Relaxed structures from a DFT study of Si at the Σ5 (310)[001] symmetric tilt grain boundary in fcc Cu

They can include metastable forms and reference structures, such as a clean host or a free molecule. Learned potentials proposed many of the starting structures, and made any amorphous part.

A periodic cell (Cu159Si), relaxed in r2SCAN with the first 24 atoms held:
160
Lattice="7.1513 5.6536 0 -7.1513 5.6536 0 0 0 23.2678" pbc="T T T"
Cu 0.894 0.896 0
Cu -4.469 4.713 0
Cu -0.894 4.713 0
Cu 2.682 4.714 0
Cu -2.682 6.549 0
Cu 0.894 6.549 0
Cu 4.47 6.549 0
Cu -0.894 10.367 0
Cu -2.681 3.13 1.147
Cu 0.894 3.131 1.147
Cu -2.682 8.784 1.147
Cu 0.894 8.784 1.147
Cu -0.894 1.404 1.563
Cu -4.469 7.059 1.563
Cu -0.894 7.058 1.563
Cu 2.682 7.058 1.563
Cu -0.894 1.404 21.704
Cu -4.469 7.059 21.704
Cu -0.894 7.058 21.704
Cu 2.682 7.058 21.704
Cu -2.681 3.13 22.12
Cu 0.894 3.131 22.12
Cu -2.682 8.784 22.12
Cu 0.894 8.784 22.12
Cu -6.256 5.357 2.097
Cu -2.681 5.358 2.101
Cu 0.894 5.357 2.097
Cu 4.47 5.357 2.099
Cu -4.468 3.694 2.707
Cu -0.894 3.694 2.706
Cu 2.682 3.699 2.704
Cu -0.892 9.352 2.704
Cu 0.895 1.956 3.289
Cu -2.681 7.614 3.288
Cu 0.893 7.61 3.29
Cu 4.469 7.607 3.29
Cu -4.469 5.934 3.826
Cu -0.892 5.934 3.826
Cu 2.679 5.936 3.828
Cu 6.262 5.935 3.829
Cu -2.681 4.236 4.39
Cu 0.892 4.243 4.387
Cu 4.471 4.246 4.39
Cu 0.898 9.895 4.388
Cu -0.889 2.543 4.974
Cu 2.684 2.547 4.97
Cu -0.892 8.202 4.969
Cu 2.681 8.196 4.974
Cu 0.903 0.844 5.54
Cu -2.68 6.489 5.518
Cu 0.887 6.5 5.54
Cu 4.472 6.502 5.535
Cu -4.466 4.806 6.093
Cu -0.893 4.808 6.093
Cu 2.68 4.817 6.088
Cu -0.888 10.468 6.09
Cu -2.678 3.111 6.664
Cu 0.9 3.111 6.663
Cu -2.681 8.766 6.656
Cu 0.89 8.765 6.662
Cu -0.881 1.416 7.241
Cu -4.463 7.068 7.245
Cu -0.898 7.07 7.244
Cu 2.675 7.072 7.242
Cu -6.25 5.373 7.806
Cu -2.678 5.381 7.81
Cu 0.889 5.376 7.807
Cu 4.472 5.4 7.79
Cu -4.468 3.697 8.347
Cu -0.89 3.695 8.346
Cu 2.69 3.71 8.339
Cu -0.899 9.362 8.339
Cu 0.9 1.957 8.945
Si -2.682 7.63 8.88
Cu 0.891 7.616 8.942
Cu 4.471 7.609 8.931
Cu -4.434 5.952 9.537
Cu -0.921 5.953 9.538
Cu 2.673 5.959 9.533
Cu 6.267 5.957 9.529
Cu -2.68 4.215 10.087
Cu 0.9 4.245 10.066
Cu 4.471 4.289 10.066
Cu 0.892 9.905 10.069
Cu -0.888 2.52 10.494
Cu 2.76 2.519 10.474
Cu -0.969 8.176 10.474
Cu 2.676 8.177 10.493
Cu 0.923 0.96 11.608
Cu -4.473 4.756 11.636
Cu -0.883 4.753 11.635
Cu 2.672 4.768 11.633
Cu 0.87 6.615 11.603
Cu 4.467 6.601 11.636
Cu -0.881 10.428 11.633
Cu -2.679 6.578 11.772
Cu -0.881 2.52 12.787
Cu 2.665 2.538 12.779
Cu -0.87 8.195 12.779
Cu 2.679 8.176 12.786
Cu -2.677 4.248 13.197
Cu 0.896 4.255 13.209
Cu 4.472 4.253 13.186
Cu 0.899 9.912 13.207
Cu -4.468 5.959 13.734
Cu -0.89 5.96 13.732
Cu 2.683 5.952 13.737
Cu 6.261 5.951 13.739
Cu -2.678 7.622 14.331
Cu 0.9 7.616 14.349
Cu 4.474 7.615 14.338
Cu 0.896 1.961 14.351
Cu -4.464 3.704 14.927
Cu -0.893 3.703 14.927
Cu 2.685 3.7 14.929
Cu -0.893 9.354 14.929
Cu -6.253 5.379 15.466
Cu -2.678 5.381 15.462
Cu 0.895 5.379 15.465
Cu 4.473 5.376 15.458
Cu -0.893 1.415 16.028
Cu -4.464 7.07 16.028
Cu -0.894 7.069 16.027
Cu 2.687 7.069 16.028
Cu -2.679 3.116 16.608
Cu 0.895 3.115 16.61
Cu -2.679 8.766 16.608
Cu 0.897 8.769 16.609
Cu -4.468 4.814 17.176
Cu -0.893 4.814 17.176
Cu 2.684 4.813 17.174
Cu -0.893 10.468 17.175
Cu 0.896 0.847 17.728
Cu -2.68 6.5 17.73
Cu 0.896 6.5 17.728
Cu 4.472 6.499 17.727
Cu -0.894 2.546 18.296
Cu 2.683 2.546 18.297
Cu -0.892 8.2 18.296
Cu 2.684 8.2 18.295
Cu -2.682 4.245 18.877
Cu 0.895 4.245 18.877
Cu 4.471 4.245 18.875
Cu 0.895 9.899 18.877
Cu -4.469 5.935 19.44
Cu -0.893 5.935 19.44
Cu 2.683 5.936 19.439
Cu 6.258 5.935 19.44
Cu 0.894 1.958 19.977
Cu -2.681 7.612 19.977
Cu 0.895 7.611 19.977
Cu 4.471 7.611 19.976
Cu -4.47 3.697 20.563
Cu -0.894 3.697 20.562
Cu 2.682 3.698 20.563
Cu -0.894 9.351 20.563
Cu -6.256 5.358 21.168
Cu -2.681 5.359 21.168
Cu 0.895 5.358 21.168
Cu 4.471 5.358 21.167

A periodic cell (Cu159Si), relaxed in r2SCAN with the first 24 atoms held:
160
Lattice="7.1513 5.6536 0 -7.1513 5.6536 0 0 0 23.2678" pbc="T T T"
Cu 0.894 0.896 0
Cu -4.469 4.713 0
Cu -0.894 4.713 0
Cu 2.682 4.714 0
Cu -2.682 6.549 0
Cu 0.894 6.549 0
Cu 4.47 6.549 0
Cu -0.894 10.367 0
Cu -2.681 3.13 1.147
Cu 0.894 3.131 1.147
Cu -2.682 8.784 1.147
Cu 0.894 8.784 1.147
Cu -0.894 1.404 1.563
Cu -4.469 7.059 1.563
Cu -0.894 7.058 1.563
Cu 2.682 7.058 1.563
Cu -0.894 1.404 21.704
Cu -4.469 7.059 21.704
Cu -0.894 7.058 21.704
Cu 2.682 7.058 21.704
Cu -2.681 3.13 22.12
Cu 0.894 3.131 22.12
Cu -2.682 8.784 22.12
Cu 0.894 8.784 22.12
Cu -6.257 5.355 2.097
Cu -2.681 5.355 2.098
Cu 0.894 5.355 2.096
Cu 4.47 5.356 2.095
Cu -4.468 3.693 2.704
Cu -0.894 3.693 2.705
Cu 2.682 3.693 2.7
Cu -0.893 9.347 2.7
Cu 0.893 1.951 3.286
Cu -2.681 7.606 3.285
Cu 0.896 7.604 3.286
Cu 4.47 7.606 3.29
Cu -4.469 5.929 3.825
Cu -0.891 5.928 3.824
Cu 2.685 5.926 3.824
Cu 6.256 5.926 3.826
Cu -2.68 4.237 4.39
Cu 0.897 4.233 4.383
Cu 4.471 4.236 4.381
Cu 0.893 9.887 4.383
Cu -0.892 2.534 4.969
Cu 2.682 2.538 4.963
Cu -0.888 8.191 4.962
Cu 2.683 8.188 4.969
Cu 0.89 0.832 5.529
Cu -2.679 6.492 5.526
Cu 0.902 6.486 5.529
Cu 4.469 6.485 5.535
Cu -4.475 4.797 6.082
Cu -0.883 4.798 6.081
Cu 2.686 4.798 6.09
Cu -0.892 10.45 6.092
Cu -2.679 8.763 6.64
Cu -2.68 3.092 6.651
Cu 0.899 3.099 6.655
Cu 0.894 8.751 6.656
Cu -0.884 1.399 7.239
Cu -4.481 7.056 7.214
Cu -0.874 7.056 7.213
Cu 2.678 7.053 7.24
Cu -2.679 5.35 7.761
Cu -6.271 5.354 7.8
Cu 0.914 5.357 7.798
Cu 4.474 5.364 7.795
Cu -4.48 3.673 8.327
Cu -0.877 3.675 8.326
Cu 2.683 3.681 8.355
Cu -0.885 9.331 8.359
Cu -2.677 7.587 8.84
Cu 0.91 1.951 8.945
Cu 0.885 7.606 8.948
Cu 4.474 7.592 8.915
Cu -4.488 5.913 9.456
Cu -0.867 5.913 9.454
Cu 6.271 5.949 9.538
Cu 2.678 5.95 9.538
Cu -2.678 4.235 10.006
Cu 4.475 4.255 10.032
Cu 0.905 4.221 10.11
Cu 0.891 9.873 10.114
Cu 2.775 2.447 10.495
Cu -0.908 2.538 10.484
Cu -0.984 8.095 10.499
Cu 2.704 8.193 10.486
Cu 0.835 0.948 11.61
Cu 2.717 4.737 11.627
Cu -0.947 4.846 11.611
Cu -4.403 4.85 11.613
Cu 0.959 6.601 11.607
Cu 4.471 6.608 11.644
Cu -0.92 10.393 11.627
Si -2.674 6.641 11.904
Cu 2.685 2.53 12.794
Cu -0.892 2.559 12.776
Cu -0.881 8.188 12.797
Cu 2.687 8.215 12.777
Cu -2.676 4.266 13.226
Cu 0.89 4.266 13.159
Cu 4.476 4.283 13.231
Cu 0.91 9.924 13.16
Cu 2.675 5.968 13.716
Cu 6.274 5.968 13.718
Cu -4.48 5.96 13.769
Cu -0.871 5.96 13.767
Cu 0.891 1.978 14.345
Cu 4.475 7.622 14.333
Cu -2.674 7.632 14.374
Cu 0.91 7.634 14.351
Cu -4.468 3.71 14.933
Cu -0.885 3.709 14.931
Cu 2.675 3.716 14.927
Cu -0.875 9.372 14.93
Cu -6.254 5.386 15.463
Cu -2.678 5.386 15.493
Cu 0.903 5.387 15.461
Cu 4.475 5.39 15.466
Cu -0.891 1.419 16.025
Cu -4.472 7.083 16.039
Cu -0.882 7.083 16.04
Cu 2.69 7.073 16.027
Cu -2.677 3.119 16.608
Cu 0.894 3.123 16.615
Cu -2.678 8.782 16.611
Cu 0.903 8.778 16.617
Cu -4.469 4.823 17.182
Cu -0.888 4.822 17.18
Cu 2.684 4.818 17.178
Cu -0.888 10.475 17.18
Cu 0.894 0.853 17.733
Cu -2.679 6.513 17.735
Cu 0.902 6.505 17.731
Cu 4.474 6.505 17.73
Cu -0.894 2.551 18.296
Cu 2.683 2.553 18.3
Cu -0.89 8.207 18.3
Cu 2.687 8.207 18.296
Cu 0.896 4.249 18.881
Cu 4.473 4.249 18.88
Cu -2.679 4.252 18.877
Cu 0.895 9.905 18.883
Cu -4.469 5.941 19.442
Cu -0.891 5.94 19.44
Cu 2.686 5.939 19.44
Cu 6.258 5.939 19.443
Cu 0.894 1.961 19.978
Cu -2.679 7.615 19.978
Cu 0.898 7.615 19.978
Cu 4.471 7.615 19.978
Cu -4.468 3.701 20.565
Cu -0.894 3.7 20.563
Cu 2.682 3.701 20.566
Cu -0.893 9.354 20.566
Cu -6.256 5.36 21.169
Cu -2.68 5.36 21.169
Cu 0.895 5.361 21.168
Cu 4.472 5.36 21.17

A slab (Cu160Si), relaxed in r2SCAN with the first 24 atoms held:
161
Lattice="7.1513 5.6536 0 -7.1513 5.6536 0 0 0 35.08" pbc="T T F"
Cu -0.896 1.426 16.55
Cu -4.472 7.081 16.55
Cu -0.896 7.08 16.55
Cu 2.679 7.08 16.55
Cu -2.684 3.153 16.962
Cu 0.891 3.153 16.962
Cu -2.684 8.807 16.962
Cu 0.891 8.807 16.962
Cu 0.891 0.918 18.105
Cu -4.472 4.739 18.09
Cu -0.896 4.739 18.09
Cu 2.679 4.74 18.09
Cu -2.684 6.572 18.105
Cu 0.891 6.572 18.105
Cu 4.467 6.572 18.105
Cu -0.896 10.393 18.09
Cu -2.684 3.146 19.253
Cu 0.891 3.147 19.253
Cu -2.684 8.8 19.253
Cu 0.891 8.8 19.253
Cu -0.896 1.416 19.671
Cu -4.472 7.071 19.671
Cu -0.896 7.07 19.671
Cu 2.679 7.07 19.671
Si 0.9 3.133 6.081
Cu -0.806 4.797 6.464
Cu 2.604 4.795 6.464
Cu -4.446 4.869 6.484
Cu -0.909 10.521 6.482
Cu 0.898 0.885 6.875
Cu -2.616 6.478 6.979
Cu 4.413 6.479 6.98
Cu 0.899 6.562 6.995
Cu -0.946 2.511 7.43
Cu 2.744 2.51 7.429
Cu -0.899 8.217 7.476
Cu 2.697 8.219 7.475
Cu -2.664 4.226 8.009
Cu 4.462 4.225 8.009
Cu 0.897 9.894 7.991
Cu 0.899 4.284 8.166
Cu -4.466 5.966 8.618
Cu -0.891 5.982 8.637
Cu 2.686 5.982 8.638
Cu 6.26 5.965 8.616
Cu 0.896 2.005 9.174
Cu -2.679 7.666 9.183
Cu 0.898 7.682 9.19
Cu 4.473 7.667 9.183
Cu -4.464 3.701 9.746
Cu -0.894 9.355 9.746
Cu -0.907 3.696 9.753
Cu 2.7 3.695 9.751
Cu -6.255 5.386 10.296
Cu -2.682 5.388 10.314
Cu 4.475 5.388 10.315
Cu 0.897 5.41 10.353
Cu -0.889 1.427 10.871
Cu -4.47 7.082 10.871
Cu -0.893 7.088 10.893
Cu 2.686 7.089 10.889
Cu 0.894 3.128 11.445
Cu 0.896 8.785 11.449
Cu -2.681 3.125 11.452
Cu -2.679 8.78 11.453
Cu -4.47 4.824 12.015
Cu -0.896 4.822 12.017
Cu 2.686 4.822 12.017
Cu -0.891 10.477 12.013
Cu 0.893 0.859 12.571
Cu -2.685 6.516 12.58
Cu 0.894 6.522 12.596
Cu 4.474 6.514 12.578
Cu -0.893 2.558 13.141
Cu 2.679 2.558 13.141
Cu -0.895 8.217 13.145
Cu 2.682 8.216 13.147
Cu -2.683 4.259 13.717
Cu 0.894 4.26 13.715
Cu 4.468 4.258 13.716
Cu 0.892 9.913 13.719
Cu -4.473 5.952 14.282
Cu -0.898 5.952 14.28
Cu 2.683 5.952 14.283
Cu 6.256 5.953 14.283
Cu 0.892 1.977 14.82
Cu -2.684 7.63 14.827
Cu 0.891 7.633 14.829
Cu 4.468 7.63 14.826
Cu -4.471 3.717 15.404
Cu -0.896 3.716 15.402
Cu 2.68 3.716 15.404
Cu -0.898 9.372 15.404
Cu -6.259 5.38 16.004
Cu -2.684 5.378 16.006
Cu 0.892 5.379 16.005
Cu 4.469 5.378 16.005
Cu -6.26 5.372 20.2
Cu -2.685 5.373 20.2
Cu 0.891 5.374 20.201
Cu 4.467 5.373 20.2
Cu -4.472 3.712 20.801
Cu -0.896 3.714 20.802
Cu 2.679 3.714 20.802
Cu -0.896 9.366 20.8
Cu 0.893 1.97 21.393
Cu -2.683 7.623 21.392
Cu 0.892 7.623 21.393
Cu 4.468 7.623 21.392
Cu -4.47 5.944 21.932
Cu -0.895 5.945 21.932
Cu 2.682 5.945 21.932
Cu 6.258 5.944 21.932
Cu -2.682 4.255 22.488
Cu 0.894 4.255 22.489
Cu 4.47 4.255 22.489
Cu 0.894 9.909 22.488
Cu -0.894 2.56 23.067
Cu 2.683 2.56 23.067
Cu -0.894 8.213 23.067
Cu 2.682 8.214 23.066
Cu 0.894 0.86 23.638
Cu -2.682 6.513 23.636
Cu 0.894 6.513 23.637
Cu 4.469 6.513 23.636
Cu -4.47 4.822 24.197
Cu -0.895 4.822 24.195
Cu 2.681 4.822 24.196
Cu -0.894 10.475 24.197
Cu -2.683 3.127 24.763
Cu 0.894 3.127 24.763
Cu -2.682 8.78 24.763
Cu 0.894 8.78 24.763
Cu -0.894 1.441 25.333
Cu -4.469 7.095 25.333
Cu -0.894 7.095 25.333
Cu 2.682 7.095 25.333
Cu -6.257 5.412 25.893
Cu -2.681 5.412 25.892
Cu 0.894 5.412 25.893
Cu 4.47 5.412 25.892
Cu -4.468 3.712 26.444
Cu -0.892 3.713 26.443
Cu 2.683 3.712 26.443
Cu -0.892 9.366 26.444
Cu 0.897 1.957 27.068
Cu -2.679 7.612 27.068
Cu 0.896 7.612 27.068
Cu 4.472 7.611 27.068
Cu -4.467 5.945 27.607
Cu -0.892 5.945 27.607
Cu 2.683 5.945 27.607
Cu 6.259 5.945 27.607
Cu -2.679 4.256 28.08
Cu 0.896 4.256 28.08
Cu 4.471 4.257 28.081
Cu 0.897 9.911 28.081
Cu -0.892 2.603 28.582
Cu 2.684 2.604 28.582
Cu -0.892 8.258 28.583
Cu 2.684 8.258 28.583

A slab (Cu159Si), relaxed in r2SCAN with the first 24 atoms held:
160
Lattice="7.1513 5.6536 0 -7.1513 5.6536 0 0 0 35.08" pbc="T T F"
Cu -0.896 1.426 16.55
Cu -4.472 7.081 16.55
Cu -0.896 7.08 16.55
Cu 2.679 7.08 16.55
Cu -2.684 3.153 16.962
Cu 0.891 3.153 16.962
Cu -2.684 8.807 16.962
Cu 0.891 8.807 16.962
Cu 0.891 0.918 18.105
Cu -4.472 4.739 18.09
Cu -0.896 4.739 18.09
Cu 2.679 4.74 18.09
Cu -2.684 6.572 18.105
Cu 0.891 6.572 18.105
Cu 4.467 6.572 18.105
Cu -0.896 10.393 18.09
Cu -2.684 3.146 19.253
Cu 0.891 3.147 19.253
Cu -2.684 8.8 19.253
Cu 0.891 8.8 19.253
Cu -0.896 1.416 19.671
Cu -4.472 7.071 19.671
Cu -0.896 7.07 19.671
Cu 2.679 7.07 19.671
Cu -4.433 4.878 6.491
Cu -0.89 4.889 6.497
Cu 2.652 4.88 6.49
Si -0.89 10.519 6.605
Cu 0.846 0.829 6.978
Cu -2.682 6.539 7.001
Cu 0.901 6.54 7.001
Cu 4.525 6.483 6.978
Cu -0.891 8.24 7.414
Cu 2.644 2.541 7.471
Cu -0.89 2.577 7.484
Cu 2.727 8.194 7.471
Cu -2.674 4.232 8.017
Cu 0.893 4.234 8.017
Cu 4.449 4.204 7.996
Cu 0.921 9.857 7.995
Cu -4.478 5.98 8.63
Cu -0.892 6.005 8.63
Cu 2.695 5.981 8.63
Cu 6.261 6.001 8.708
Cu 0.895 2.025 9.194
Cu -2.688 7.676 9.189
Cu 0.904 7.676 9.189
Cu 4.475 7.678 9.194
Cu -4.462 3.706 9.746
Cu 2.679 3.708 9.746
Cu -0.893 9.359 9.729
Cu -0.891 3.715 9.75
Cu -6.246 5.389 10.311
Cu -2.68 5.395 10.31
Cu 0.898 5.395 10.309
Cu 4.462 5.39 10.312
Cu -0.891 1.452 10.917
Cu -4.466 7.091 10.887
Cu -0.892 7.095 10.878
Cu 2.682 7.091 10.887
Cu -2.678 8.788 11.447
Cu 0.893 8.789 11.448
Cu -2.68 3.136 11.456
Cu 0.895 3.136 11.454
Cu -4.468 4.827 12.016
Cu -0.893 4.834 12.016
Cu 2.682 4.828 12.017
Cu -0.894 10.482 12.006
Cu 0.897 0.862 12.58
Cu -2.681 6.519 12.578
Cu 0.893 6.52 12.58
Cu 4.468 6.517 12.58
Cu 2.682 2.567 13.144
Cu -0.895 8.218 13.144
Cu 2.68 8.221 13.145
Cu -0.894 2.574 13.159
Cu -2.683 4.265 13.718
Cu 0.893 4.265 13.719
Cu 4.47 4.261 13.719
Cu 0.891 9.915 13.719
Cu -4.472 5.955 14.283
Cu -0.896 5.956 14.286
Cu 2.681 5.954 14.283
Cu 6.257 5.955 14.279
Cu 0.893 1.979 14.823
Cu -2.685 7.633 14.824
Cu 0.892 7.632 14.824
Cu 4.467 7.632 14.822
Cu -4.472 3.72 15.407
Cu -0.896 3.724 15.412
Cu 2.68 3.72 15.406
Cu -0.896 9.373 15.402
Cu -6.26 5.38 16.007
Cu -2.686 5.381 16.006
Cu 0.894 5.38 16.006
Cu 4.47 5.38 16.007
Cu -6.259 5.372 20.199
Cu -2.685 5.373 20.202
Cu 0.89 5.373 20.202
Cu 4.466 5.372 20.199
Cu -4.471 3.712 20.803
Cu -0.897 3.713 20.803
Cu 2.679 3.713 20.802
Cu -0.896 9.367 20.802
Cu 0.892 1.969 21.392
Cu -2.683 7.624 21.393
Cu 0.893 7.624 21.394
Cu 4.468 7.623 21.392
Cu -4.47 5.945 21.932
Cu -0.894 5.945 21.934
Cu 2.681 5.945 21.932
Cu 6.257 5.945 21.93
Cu -2.682 4.255 22.491
Cu 0.894 4.255 22.49
Cu 4.469 4.256 22.489
Cu 0.894 9.909 22.489
Cu -0.894 2.56 23.069
Cu 2.681 2.56 23.068
Cu -0.894 8.214 23.067
Cu 2.682 8.213 23.069
Cu 0.893 0.86 23.637
Cu -2.683 6.513 23.637
Cu 0.894 6.513 23.638
Cu 4.469 6.514 23.638
Cu -4.471 4.822 24.197
Cu -0.895 4.822 24.198
Cu 2.681 4.822 24.197
Cu -0.895 10.476 24.196
Cu -2.682 3.127 24.765
Cu 0.893 3.127 24.765
Cu -2.683 8.781 24.764
Cu 0.893 8.781 24.763
Cu -0.894 1.442 25.334
Cu -4.47 7.095 25.335
Cu -0.894 7.095 25.333
Cu 2.682 7.095 25.335
Cu -6.258 5.413 25.894
Cu -2.682 5.413 25.893
Cu 0.894 5.412 25.893
Cu 4.469 5.413 25.894
Cu -4.469 3.713 26.444
Cu -0.893 3.713 26.445
Cu 2.683 3.713 26.444
Cu -0.893 9.366 26.444
Cu 0.896 1.959 27.07
Cu -2.68 7.612 27.069
Cu 0.896 7.612 27.069
Cu 4.472 7.612 27.07
Cu -4.469 5.945 27.609
Cu -0.892 5.945 27.608
Cu 2.683 5.945 27.609
Cu 6.259 5.946 27.609
Cu -2.68 4.258 28.082
Cu 0.896 4.258 28.082
Cu 4.472 4.256 28.081
Cu 0.895 9.911 28.082
Cu -0.892 2.606 28.585
Cu 2.683 2.605 28.584
Cu -0.892 8.257 28.583
Cu 2.683 8.259 28.584

A slab (Cu159Si), relaxed in r2SCAN with the first 24 atoms held:
160
Lattice="7.1513 5.6536 0 -7.1513 5.6536 0 0 0 35.08" pbc="T T F"
Cu -0.896 1.426 16.55
Cu -4.472 7.081 16.55
Cu -0.896 7.08 16.55
Cu 2.679 7.08 16.55
Cu -2.684 3.153 16.962
Cu 0.891 3.153 16.962
Cu -2.684 8.807 16.962
Cu 0.891 8.807 16.962
Cu 0.891 0.918 18.105
Cu -4.472 4.739 18.09
Cu -0.896 4.739 18.09
Cu 2.679 4.74 18.09
Cu -2.684 6.572 18.105
Cu 0.891 6.572 18.105
Cu 4.467 6.572 18.105
Cu -0.896 10.393 18.09
Cu -2.684 3.146 19.253
Cu 0.891 3.147 19.253
Cu -2.684 8.8 19.253
Cu 0.891 8.8 19.253
Cu -0.896 1.416 19.671
Cu -4.472 7.071 19.671
Cu -0.896 7.07 19.671
Cu 2.679 7.07 19.671
Cu -4.465 4.875 6.494
Cu -0.89 4.874 6.493
Cu 2.687 4.875 6.495
Cu -0.889 10.529 6.495
Cu 0.898 0.874 6.998
Cu -2.677 6.527 6.998
Cu 0.899 6.527 6.999
Cu 4.474 6.528 6.999
Cu -0.89 2.561 7.475
Cu 2.686 2.561 7.475
Cu -0.89 8.215 7.475
Cu 2.686 8.215 7.475
Cu -2.678 4.227 8.009
Cu 0.898 4.227 8.009
Cu 4.474 4.228 8.011
Cu 0.899 9.881 8.01
Cu -4.466 5.982 8.634
Cu -0.891 5.982 8.634
Cu 2.686 5.982 8.635
Cu 6.261 5.982 8.635
Cu 0.897 2.029 9.192
Cu -2.679 7.681 9.191
Cu 0.897 7.682 9.192
Cu 4.473 7.682 9.193
Cu -4.467 3.71 9.749
Cu -0.892 3.71 9.749
Cu 2.684 3.71 9.748
Cu -0.891 9.364 9.749
Cu -6.255 5.393 10.31
Cu -2.68 5.393 10.31
Cu 0.896 5.393 10.31
Cu 4.472 5.393 10.312
Cu -0.892 1.437 10.884
Cu -4.467 7.09 10.883
Cu -0.892 7.09 10.883
Cu 2.684 7.09 10.883
Cu -2.68 3.133 11.454
Cu 0.895 3.133 11.453
Cu -2.68 8.786 11.452
Cu 0.895 8.786 11.453
Cu -4.468 4.827 12.017
Cu -0.892 4.827 12.017
Cu 2.683 4.827 12.016
Cu -0.892 10.481 12.016
Cu 0.896 0.863 12.577
Cu -2.681 6.516 12.578
Cu 0.894 6.516 12.576
Cu 4.471 6.516 12.579
Cu -0.893 2.563 13.144
Cu 2.682 2.563 13.145
Cu -0.894 8.217 13.145
Cu 2.682 8.216 13.145
Cu -2.682 4.262 13.719
Cu 0.893 4.262 13.718
Cu 4.469 4.262 13.718
Cu 0.893 9.915 13.719
Cu -4.471 5.955 14.285
Cu -0.895 5.955 14.285
Cu 2.679 5.955 14.283
Cu 6.257 5.955 14.284
Cu 0.892 1.978 14.823
Cu -2.684 7.631 14.824
Cu 0.892 7.631 14.823
Cu 4.468 7.631 14.824
Cu -4.472 3.717 15.402
Cu -0.896 3.717 15.403
Cu 2.679 3.719 15.405
Cu -0.896 9.372 15.404
Cu -6.259 5.379 16.006
Cu -2.683 5.379 16.006
Cu 0.891 5.379 16.006
Cu 4.468 5.38 16.004
Cu -6.258 5.373 20.199
Cu -2.686 5.373 20.201
Cu 0.89 5.372 20.201
Cu 4.467 5.372 20.206
Cu -4.47 3.711 20.803
Cu -0.899 3.711 20.802
Cu 2.679 3.711 20.805
Cu -0.896 9.363 20.805
Cu 0.893 1.97 21.395
Cu -2.684 7.622 21.392
Cu 0.891 7.623 21.396
Cu 4.468 7.623 21.395
Cu -4.469 5.945 21.933
Cu -0.897 5.944 21.933
Cu 2.68 5.946 21.927
Cu 6.258 5.945 21.926
Cu -2.682 4.256 22.492
Cu 0.89 4.253 22.483
Cu 4.468 4.253 22.493
Cu 0.897 9.906 22.484
Cu -0.895 2.554 23.069
Cu 2.681 2.557 23.073
Cu -0.894 8.212 23.074
Cu 2.684 8.208 23.069
Cu 0.893 0.854 23.635
Cu -2.681 6.511 23.644
Cu 0.895 6.509 23.637
Cu 4.47 6.506 23.64
Cu -4.473 4.816 24.198
Cu -0.89 4.816 24.199
Cu 2.673 4.822 24.179
Cu -0.885 10.476 24.179
Cu -2.68 3.12 24.761
Cu 0.885 3.117 24.763
Cu -2.684 8.771 24.765
Cu 0.903 8.771 24.764
Cu -0.895 1.426 25.348
Cu -4.486 7.081 25.337
Cu -0.878 7.082 25.337
Cu 2.684 7.08 25.347
Cu -6.268 5.408 25.9
Cu -2.683 5.402 25.89
Cu 0.905 5.407 25.902
Cu 4.469 5.387 25.887
Cu -4.474 3.711 26.445
Cu -0.888 3.711 26.445
Cu 2.665 3.705 26.412
Cu -0.877 9.361 26.41
Cu -2.683 7.602 27.041
Cu 0.883 1.939 27.103
Cu 0.907 7.592 27.102
Cu 4.471 7.634 27.051
Cu -4.468 5.959 27.61
Cu -0.893 5.96 27.61
Cu 2.737 5.907 27.655
Cu 6.201 5.908 27.657
Si 4.469 4.223 28.053
Cu -2.68 4.27 28.08
Cu 0.87 4.263 28.088
Cu 0.918 9.917 28.085
Cu -0.908 2.6 28.587
Cu 2.719 2.67 28.577
Cu -0.93 8.326 28.573
Cu 2.698 8.255 28.587
